Relaxed surfaces of ZrNb2C2 (Immm)

Miller indices refer to the conventional cell with roughly a = 3.3 Å, b = 4.4 Å, c = 10.0 Å. A slab's termination, or an adsorbate's site, needn't be the most stable one. Unless it was free, the lattice is the bulk crystal's, which may come from another functional.

A (011) slab (4 C, 4 Nb and 2 Zr atoms), relaxed in RPBE:
10
Lattice="3.2667 0 0 1.6334 5.4747 0 0 0 21.5484" pbc="T T F"
Nb 3.267 4.662 7.638
C 1.633 3.336 7.973
Zr 3.267 1.864 8.813
C 1.633 0.22 9.422
Nb 1.633 4.337 10.083
Nb 1.633 0.961 11.465
C 1.633 5.078 12.126
Zr 3.267 3.434 12.735
C 1.633 1.962 13.575
Nb 3.267 0.635 13.911

A (011) slab with CO added as an adsorbate (9 C, 8 Nb, 1 O and 4 Zr atoms), relaxed in RPBE with the first 10 atoms held:
22
Lattice="1.6334 5.4747 0 -6.5334 0 0 0 0 21.5484" pbc="T T F"
Nb -3.267 4.662 6.388
Nb 0 4.662 6.388
C -4.9 3.336 6.723
C -1.633 3.336 6.723
Zr -3.267 1.864 7.563
Zr 0 1.864 7.563
C -4.9 0.22 8.172
C -1.633 0.22 8.172
Nb -4.9 4.337 8.833
Nb -1.633 4.337 8.833
Nb -4.898 0.95 10.188
Nb -1.622 0.942 10.256
C -4.882 5.079 10.912
C -1.637 5.076 10.874
Zr 0.001 3.422 11.448
Zr -3.224 3.495 11.615
C -4.908 1.984 12.209
C -1.589 1.933 12.326
Nb -3.375 0.618 12.73
Nb 0.087 0.636 12.728
C -3.103 4.968 13.793
O -4.158 4.514 14.317
